Relaxed structures: amorphous Ge44As16In9Se31

A learned potential made each cell by melting and quenching, and DFT then relaxed it at 0 K.

A cell of the glass, with its volume free (As15Ge43In9Se30), relaxed in r2SCAN+rVV10:
97
Lattice="13.4877 0 0 0 13.4877 0 0 0 13.4877" pbc="T T T"
Ge 7.392 6.479 0.192
Se 3.636 6.847 0.231
Se 9.943 6.561 0.359
Ge 1.097 10.994 0.79
Ge 12.88 6.6 0.978
Se 2.333 3.14 1.206
Ge 1.782 5.588 1.344
In 5.803 10.153 1.295
Ge 10.423 0.673 1.648
Se 12.062 2.46 1.665
As 13.303 9.027 1.817
Se 7.64 12.003 1.765
As 6.692 2.09 1.898
Ge 3.689 13.11 1.943
Ge 10.865 9.687 2.095
Se 7.347 8.141 2.176
Se 3.538 10.773 2.489
As 0.162 12.773 2.603
Ge 5.972 13.395 2.724
Se 5.006 5.284 2.793
Ge 11.228 12.135 2.798
Ge 8.773 1.728 3.1
In 1.839 1.46 3.371
Ge 5.761 3.236 3.818
Ge 2.036 5.698 3.861
Ge 6.057 7.068 3.944
As 9.526 3.889 4
Se 13.06 5.731 4.059
Ge 0.504 9.234 4.125
Ge 0.644 11.598 4.697
As 10.235 8.143 4.793
Se 4.594 8.79 4.799
Ge 2.372 7.906 4.896
As 3.935 2.15 4.988
As 8.694 10.06 4.96
Ge 10.175 12.026 5.126
Se 6.209 12.89 5.075
Ge 8.415 0.344 5.159
Se 0.118 1.891 5.443
As 7.468 3.989 5.378
Ge 3 4.281 5.674
Se 2.763 12.187 5.65
Ge 12.26 8.985 5.902
As 10.464 2.674 5.989
Ge 6.866 6.686 6.239
Ge 13.022 5.537 6.425
Ge 12.256 11.47 6.369
Ge 9.362 6.674 6.646
As 8.157 2.118 6.869
Ge 0.929 3.581 6.924
Ge 4.702 5.516 6.987
Ge 10.839 4.773 7.107
As 1.915 8.589 7.23
In 7.25 9.214 7.21
Ge 5.28 1.562 7.308
As 13.196 7.583 7.749
Ge 2.135 12.63 7.915
Se 2.742 1.475 8.217
Se 7.354 11.808 8.186
Ge 3.558 7.183 8.365
Ge 13.272 12.139 8.54
Se 5.14 3.861 8.663
Se 9.223 7.843 8.743
Se 9.958 0.702 8.871
In 7.947 4.488 9.069
Ge 5.468 13.111 9.136
Ge 13.191 3.006 9.165
Se 5.223 8.605 9.346
Se 3.683 11.456 9.262
Ge 12.244 0.676 9.518
Se 11.229 4.41 9.454
In 10.807 9.812 9.562
Ge 9.187 12.035 9.765
Se 2.469 6.187 10.231
As 13.356 10.3 10.184
Ge 6.529 6.798 10.404
In 3.026 2.204 10.781
Ge 6.975 2.674 11.069
Se 0.776 3.546 11.305
Ge 6.255 0.282 11.424
Ge 4.461 5.854 11.634
As 12.027 0.215 11.916
Ge 10.689 8.025 11.982
As 8.144 12.32 12.011
Se 2.18 13.48 12.034
Se 13.085 7.297 12.124
Se 7.39 8.329 12.072
In 2.229 9.094 12.16
Se 4.857 3.454 12.312
Se 4.905 10.653 12.372
Ge 12.686 11.324 12.426
Se 8.832 2.826 12.704
In 11.373 4.279 12.652
Ge 9.7 0.566 12.783
Ge 4.411 12.933 12.998
Se 10.517 10.297 13.171
In 0.376 1.734 13.317

A cell of the glass, with its volume free (As17Ge45In9Se32), relaxed in r2SCAN+rVV10:
103
Lattice="13.7685 0 0 0 13.7685 0 0 0 13.7685" pbc="T T T"
Ge 4.229 13.197 0.325
Ge 7.899 12.828 0.385
Ge 3.385 8.787 0.549
Se 9.846 11.273 0.552
Ge 5.689 9.571 0.835
As 8.135 6.06 0.923
Ge 12.021 12.165 1.243
Ge 4.716 1.727 1.265
Se 2.582 2.845 1.838
Ge 1.883 10.337 1.838
As 11.908 8.581 1.887
As 2.516 12.718 2.038
Se 0.344 5.327 2.084
As 10.428 3.948 2.162
Se 3.359 7.185 2.375
Ge 0.5 1.434 2.487
As 13.281 10.514 2.568
Se 7.609 13.508 2.649
In 9.586 1.518 2.852
Ge 12.784 3.492 2.908
Ge 8.772 7.147 3.016
Ge 6.842 9.93 2.996
Se 11.711 13.67 3.099
As 6.166 2.287 3.171
Ge 13.005 6.992 3.379
In 9.222 11.261 3.471
Se 5.418 4.48 3.619
Ge 2.925 4.445 3.843
Ge 2.466 8.905 3.801
As 10.442 8.776 3.862
As 9.526 5.105 4.162
Se 6.876 7.859 4.245
As 3.733 12.617 4.167
Ge 5.329 10.788 4.707
Ge 4.858 1.026 4.89
Ge 0.876 0.881 4.971
Se 0.618 8.033 5.051
Ge 11.553 6.057 5.155
Se 13.012 4.009 5.296
As 2.84 2.35 5.409
As 1.636 12.315 5.426
Se 9.323 1.902 5.508
In 12.5 10.328 5.45
Ge 4.61 6.597 5.706
As 3.935 9.112 5.763
Ge 8.243 4.036 6.143
Ge 12.495 1.563 6.275
Se 8.761 11.996 6.304
Ge 6.366 11.762 6.709
Ge 5.98 0.413 6.997
Se 2.436 5.956 7.049
Se 9.486 8.531 7.385
Ge 8.542 0.587 7.616
Ge 11.238 6.88 7.566
Se 12.15 12.428 7.551
Se 6.204 6.444 7.662
Ge 2.387 12.234 7.812
Ge 2.711 2.469 7.873
As 5.488 4.125 7.863
Se 10.107 4.709 8.008
Se 0.289 2.449 8.125
Ge 3.423 9.913 8.111
Ge 3.926 0.369 8.359
As 5.893 10.033 8.388
In 10.26 10.745 8.607
Se 0.337 8.557 8.88
Ge 3.29 4.641 8.995
Ge 2.654 7.573 9.108
Ge 0.247 12.355 9.096
As 7.308 3.133 9.225
Ge 8.42 5.268 9.749
Ge 12.225 7.29 9.924
Se 8.602 12.411 9.928
Ge 0.057 0.891 9.984
Se 11.405 1.187 9.99
Ge 7.292 7.606 10.01
Se 13.523 5.16 10.312
As 4.902 0.174 10.579
In 6.109 11.543 10.572
In 0.187 10.395 10.903
Se 11.313 10.241 10.986
In 11.669 3.5 11.137
Se 2.813 11.057 11.435
In 6.624 2.052 11.569
Ge 3.388 3.776 11.558
Se 5.667 6.608 11.702
In 10.586 12.835 11.812
Ge 1.605 1.752 11.851
Se 9.413 4.6 11.889
Ge 2.98 13.439 11.994
Ge 2.607 7.881 12.075
Se 8.751 8.578 12.084
Se 0.238 8.4 12.824
Ge 13.532 5.851 12.882
Se 2.331 5.494 12.998
As 13.111 12.791 12.972
Se 8.704 1.026 13.067
Ge 10.151 6.748 13.226
Ge 5.959 11.58 13.267
Ge 6.923 7.751 13.425
Se 5.411 3.423 13.466
Se 12.181 2.894 13.65
Ge 0.08 1.209 13.742

A cell of the glass, with its volume free (As15Ge43In9Se30), relaxed in r2SCAN+rVV10:
97
Lattice="13.4707 0 0 0 13.4707 0 0 0 13.4707" pbc="T T T"
Ge 7.703 9.518 0.204
Ge 4.312 2.982 0.533
Se 0.235 5.812 0.506
Ge 8.968 13.387 0.459
Se 11.396 8.861 0.596
In 12.991 0.715 0.763
Ge 11.431 4.64 0.802
Ge 6.703 3.813 1.224
As 5.577 10.058 1.346
In 0.174 10.457 1.429
Ge 6.81 0.211 1.695
Ge 9.356 8.994 1.921
Se 10.787 13.264 2.003
In 5.02 7.503 2.2
Se 1.473 12.711 2.187
As 9.527 6.593 2.367
Se 7.896 2.249 2.534
Ge 4.35 12.897 2.458
As 7.188 5.865 2.625
Ge 1.072 6.217 2.65
Se 3.347 5.33 2.785
Se 4.085 1.932 2.906
Se 11.895 3.263 2.859
Ge 1.109 8.631 3.102
Ge 1.549 1.977 3.381
Ge 11.906 10.669 3.502
As 9.435 10.592 3.804
Ge 13.171 4.774 4.183
Se 12.555 8.483 4.432
In 9.246 0.569 4.645
Ge 2.861 9.526 4.628
Ge 9.529 6.694 4.8
Ge 1.533 13.215 4.804
Ge 3.667 11.884 4.863
Se 4.676 7.993 4.971
As 7.31 5.626 5.154
Se 12.681 12.178 5.328
In 6.925 11.646 5.374
Se 1.354 3.551 5.482
In 3.306 5.582 5.535
As 8.018 3.331 5.674
Ge 9.54 8.978 5.703
Ge 11.443 5.53 5.756
Se 4.774 1.52 6.18
Se 11.366 1.712 6.573
Se 7.413 9.14 6.84
Ge 1.764 9.285 6.775
Ge 10.156 3.764 6.858
Ge 13.132 10.504 7.056
Se 9.308 12.253 7.085
As 1.375 6.935 7.256
As 4.7 11.758 7.287
Se 1.347 0.407 7.435
Ge 6.245 3.014 7.387
Se 4.836 4.957 7.619
Ge 12.35 6.873 7.606
Ge 11.202 9.117 7.693
Ge 3.734 0.398 8.054
Ge 10.323 0.498 8.409
Ge 3.38 10.071 8.46
Ge 2.368 3.421 8.622
Ge 0.358 12.06 8.799
In 8.813 10.181 8.871
Se 8.151 5.865 9.01
As 4.63 8.017 9.126
Ge 9.999 4.286 9.24
Se 13.428 2.671 9.526
As 6.648 2.084 9.595
Ge 2.331 7.168 9.552
Ge 12.054 5.564 9.705
Ge 9.062 2.098 9.911
Se 11.851 12.881 9.927
As 3.67 1.735 10.098
Ge 12.164 9.173 10.305
As 2.082 11.071 10.291
Ge 8.701 7.808 10.366
Se 7.733 11.953 10.51
Se 2.521 5.017 10.592
Ge 1.312 0.954 10.828
In 6.035 4.571 10.843
Ge 1.135 8.85 10.988
Se 10.973 7.169 11.2
Ge 0.124 4.299 11.363
Ge 5.216 8.172 11.579
Ge 11.178 10.466 12.213
Ge 9.269 1.944 12.41
As 7.384 7.388 12.443
Ge 8.873 11.378 12.488
Se 11.589 2.468 12.675
As 4.409 10.287 12.661
Se 13.157 11.818 12.68
Se 8.276 4.175 12.816
Se 1.493 2.177 13.03
Se 3.811 6.793 13.034
In 3.189 13.065 12.952
Se 5.728 1.069 13.098
As 2.433 8.847 13.211

A cell of the glass, with its volume free (As17Ge45In9Se32), relaxed in r2SCAN+rVV10:
103
Lattice="13.8087 0 0 0 13.8087 0 0 0 13.8087" pbc="T T T"
As 12.339 0.501 0.254
Ge 6.691 0.887 0.382
Ge 4.342 1.707 0.394
Ge 11.592 6.81 0.492
Ge 2.094 7.652 0.582
Se 2.504 5.181 0.742
As 10.256 2.831 0.806
Se 6.685 4.457 0.794
Ge 10.576 10.711 0.769
As 10.178 13.136 0.911
Ge 1.984 12.42 1.196
Ge 9.347 7.264 1.402
Ge 12.816 10.586 1.696
Ge 7.129 10.012 1.808
As 13.692 6.978 1.865
Ge 0.235 0.166 1.998
Ge 8.514 3.767 2.233
Ge 8.015 0.101 2.268
In 4.32 3.886 2.314
Se 5.528 8.346 2.314
As 9.384 9.434 2.52
Se 2.84 10.819 2.761
Se 6.785 12.022 3.189
Se 9.373 5.737 3.268
As 12.825 8.755 3.26
Se 13.009 12.267 3.424
Ge 12.897 5.15 3.556
Se 3.701 0.486 3.665
Se 1.384 3.917 3.746
Se 11.799 2.194 3.806
Ge 0.335 1.734 3.875
As 7.858 2.005 3.906
Ge 4.496 12.05 4.505
In 0.965 10.019 4.662
Ge 5.092 8.755 4.763
Se 9.87 12.521 4.75
In 5.184 2.626 4.852
Se 2.759 7.785 4.976
Ge 1.686 0.101 5.195
Se 6.33 6.609 5.303
Se 13.558 6.354 5.7
Ge 10.577 8.329 5.675
Se 8.311 9.526 5.965
Ge 11.259 1.77 6.091
Ge 8.967 2.854 6.064
In 1.296 3.96 6.449
As 9.721 5.919 6.428
Ge 11.678 13.02 6.42
Se 2.841 11.516 6.499
Ge 8.419 11.978 6.518
Ge 6.071 12.857 6.62
Se 2.615 1.567 6.91
In 6.204 4.326 7.179
Ge 7.019 7.849 7.231
Ge 11.958 5.557 7.331
Ge 13.741 10.116 7.276
Ge 2.96 7.429 7.403
Se 12.736 3.228 7.583
Se 3.288 5.081 7.758
Ge 4.809 11.031 7.844
Ge 8.504 1.258 7.92
Se 11.488 9.187 7.879
Ge 4.959 8.639 8.349
Se 9.863 12.972 8.303
As 6.188 0.79 8.416
As 8.395 6.2 8.459
Ge 0.904 8.229 8.561
In 2.033 13.284 8.607
Se 13.603 11.964 8.823
Ge 12.463 7.139 9.183
Se 9.67 2.707 9.482
Se 7.749 10.4 9.669
Se 3.906 11.871 9.95
Se 1.309 1.421 10.196
Ge 5.765 3.85 10.221
In 6.401 12.814 10.31
Ge 10.009 7.269 10.442
Ge 6.285 8.311 10.459
Se 1.865 8.966 10.622
Se 0.462 5.394 10.996
Ge 8.099 3.472 11.145
Se 4.649 5.929 11.141
In 12.642 2.814 11.313
Ge 8.876 9.332 11.603
Se 4.468 2.306 11.724
Ge 9.219 5.475 11.982
In 2.601 4.202 12.079
Ge 0.731 7.535 12.16
As 11.991 8.082 12.234
As 11.046 10.401 12.192
Ge 1.394 0.447 12.345
Se 5.049 9.511 12.323
As 13.281 12.651 12.399
As 9.527 13.46 12.365
Ge 7.189 12.772 12.758
Ge 8.597 1.91 12.992
As 11.185 4.614 13.18
Ge 7.155 10.361 13.208
As 3.478 13.311 13.278
Ge 4.963 7.19 13.432
Se 0.836 2.443 13.551
Ge 7.567 6.542 13.566
As 0.643 10.865 13.688

A cell of the glass, with its volume free (As15Ge43In9Se30), relaxed in r2SCAN+rVV10:
97
Lattice="13.6027 0 0 0 13.6027 0 0 0 13.6027" pbc="T T T"
As 6.654 2.745 0.057
As 11.901 13.447 0.53
As 2.526 13.031 0.613
As 3.36 7.298 0.652
Ge 12.434 11.094 0.748
Ge 6.266 0.376 0.766
As 10.968 3.271 0.791
Se 2.883 3.581 0.988
Se 13.303 6.716 1.105
As 5.781 6.975 1.085
Ge 2.891 10.63 1.136
Se 9.243 6.812 1.377
As 6.539 9.354 1.581
Se 10.488 10.101 1.647
Se 8.354 13.433 1.729
Ge 5.516 4.228 1.883
Ge 0.707 10.543 2.202
Ge 4.138 0.299 2.251
Ge 9.842 4.705 2.418
In 1.574 5.389 2.454
In 11.369 7.826 2.832
Ge 4.629 10.234 2.852
Ge 12.538 13.544 2.952
Se 7.864 3.838 3.297
Se 12.412 2.259 3.643
Se 1.025 12.487 3.576
Se 0.168 8.87 3.821
Ge 5.304 12.405 3.82
Ge 2.82 1.763 3.876
Ge 7.804 12.805 4.03
Ge 4.892 2.966 4.061
Ge 0.932 3.352 4.098
Se 11.292 5.439 4.191
Se 4.592 5.399 4.435
Ge 2.593 6.879 4.497
Se 11.06 12.385 4.513
Ge 7.733 10.072 4.705
Ge 3.883 9.014 4.881
Se 9.83 8.658 4.974
As 8.382 1.339 5.376
In 7.069 5.867 5.46
In 12.857 10.71 5.546
Se 2.459 0.487 5.918
Se 5.969 8.457 5.936
Ge 6.145 2.112 6.038
Ge 9.644 6.413 6.005
Ge 4.282 12.469 6.062
In 12.832 0.842 6.374
Se 1.11 6.62 6.459
Ge 0.977 4.127 6.577
As 3.276 10.381 6.901
Se 8.103 11.161 7.032
Se 12.332 3.804 7.339
As 12.04 8.737 7.337
Se 6.262 4.095 7.422
As 1.064 11.371 7.359
Ge 8.671 13.572 7.408
Ge 5.246 0.454 7.673
Ge 8.736 3.549 7.979
Se 2.651 4.067 8.247
In 11.571 6.2 8.298
In 9.757 9.526 8.344
Se 10.872 0.302 8.406
Se 8.019 7.521 8.453
In 3.091 1.541 8.714
Ge 0.302 9.459 8.703
Ge 1.898 7.428 8.983
As 7.023 13.528 9.239
Se 0.506 0.934 9.294
Ge 9.195 5.602 9.338
Ge 10.852 2.574 9.508
Ge 7.576 2.247 9.842
Se 13.495 6.615 10.254
Ge 12.779 10.855 10.435
Se 10.402 11.121 10.363
Se 2.697 11.852 10.533
As 4.937 5.366 10.823
Ge 12.918 2.318 11.008
Ge 0.541 12.864 11.086
Ge 5.785 3.115 11.385
Se 6.883 8.879 11.406
Se 9.337 1.478 11.463
Se 3.65 1.864 11.467
Ge 0.381 4.558 11.543
Ge 8.638 5.539 11.717
Ge 3.867 13.115 12.158
Ge 6.488 6.632 12.274
As 6.178 12.438 12.351
In 2.85 5.257 12.514
Se 12.832 9.564 12.522
Ge 10.113 9.438 12.622
Ge 10.369 6.843 12.768
As 3.252 9.276 12.759
Ge 8.956 3.364 12.904
Ge 0.365 0.946 13.043
Ge 5.618 10.09 13.031
Ge 12.175 5.171 13.208

A cell of the glass, with its volume free (As17Ge45In9Se32), relaxed in r2SCAN+rVV10:
103
Lattice="13.8788 0 0 0 13.8788 0 0 0 13.8788" pbc="T T T"
Ge 0.159 13.72 0.382
Se 6.254 8.065 0.619
Ge 3.877 7.298 0.742
Ge 8.445 10.661 0.68
In 4.241 12.184 0.913
Se 7.278 4.271 1.096
Se 9.675 0.792 1.292
Ge 10.247 12.276 1.268
In 7.002 0.264 1.448
Ge 4.875 3.9 1.44
Se 4.627 1.456 1.46
Se 1.118 3.801 1.703
Ge 0.242 10.214 1.986
In 12.739 5.437 2.438
Se 11.879 9.502 2.54
Ge 0.455 12.624 2.498
Ge 7.571 7.302 2.702
Ge 3.502 5.773 2.822
Ge 1.293 1.653 2.995
Ge 7.996 9.823 3.12
As 1.713 8.895 3.439
As 2.71 12.43 3.397
Ge 11.033 11.627 3.503
Se 11.417 3.254 3.606
Se 5.803 10.771 3.596
Ge 6.726 13.023 3.899
Se 5.353 7.137 3.991
Se 7.473 2.484 4.112
Ge 12.774 13.149 4.279
Ge 8.513 4.721 4.373
Ge 13.095 1.763 4.48
In 13.424 7.862 4.595
Ge 2.829 0.65 4.757
As 9.52 10.502 5.074
As 2.084 10.742 5.059
Se 0.522 5.391 5.159
Se 10.882 7.169 5.265
Ge 5.094 0.113 5.441
Ge 6.39 5.525 5.524
Se 9.934 0.597 5.586
Ge 8.431 12.635 5.651
In 11.893 4.637 6.018
Ge 6.248 2.145 6.105
In 4.65 10.096 6.055
Ge 0.215 12.212 6.148
As 4.612 3.937 6.151
As 1.511 0.297 6.752
Se 9.307 4.09 6.752
Se 12.838 2.199 6.931
Se 3.538 7.832 7.023
Se 13.753 8.919 7.053
Se 7.215 9.018 7.211
As 5.003 12.448 7.354
Ge 11.512 7.952 7.523
In 1.037 6.493 7.648
Ge 6.872 6.659 7.63
Ge 11.126 0.531 7.717
Ge 12.354 12.149 7.875
Ge 7.383 12.941 7.904
As 9.161 6.042 8.215
As 7.344 1.601 8.33
Se 12.361 5.875 8.53
As 1.895 4.062 8.562
Ge 4.348 4.118 8.602
Ge 3.026 13.471 8.573
In 10.58 10.304 8.663
Se 2.061 11.312 9.195
Ge 9.708 2.349 9.32
Ge 3.952 8.033 9.375
Ge 5.454 6.099 9.537
Ge 7.169 9.766 9.53
As 5.236 2.022 9.683
As 8.469 11.757 9.785
Ge 13.841 12.203 9.856
Se 1.667 8.109 10.134
Se 4.913 10.062 10.191
As 9.129 4.675 10.275
Se 0.236 0.621 10.421
As 0.777 4.292 10.713
Se 8.234 8.11 10.82
Se 11.888 9.146 10.868
Ge 2.677 0.394 11.099
Ge 6.951 5.101 11.206
Se 8.944 1.126 11.381
In 11.643 5.866 11.605
Ge 1.635 6.359 11.771
As 6.106 2.89 11.902
Ge 13.174 10.899 11.869
Ge 2.056 2.675 12.042
As 3.986 6.274 12.384
Ge 9.675 9.185 12.609
Ge 10.742 0.904 12.895
As 4.051 3.926 12.929
Se 11.967 2.99 13.076
Se 1.991 12.729 13.073
Ge 7.417 6.135 13.438
Ge 11.985 12.646 13.369
Se 0.219 7.226 13.53
Se 6.949 12.226 13.491
Ge 0.761 9.597 13.556
Ge 0.325 2.308 13.789
Se 9.684 6.909 13.778
Se 3.204 9.568 13.796
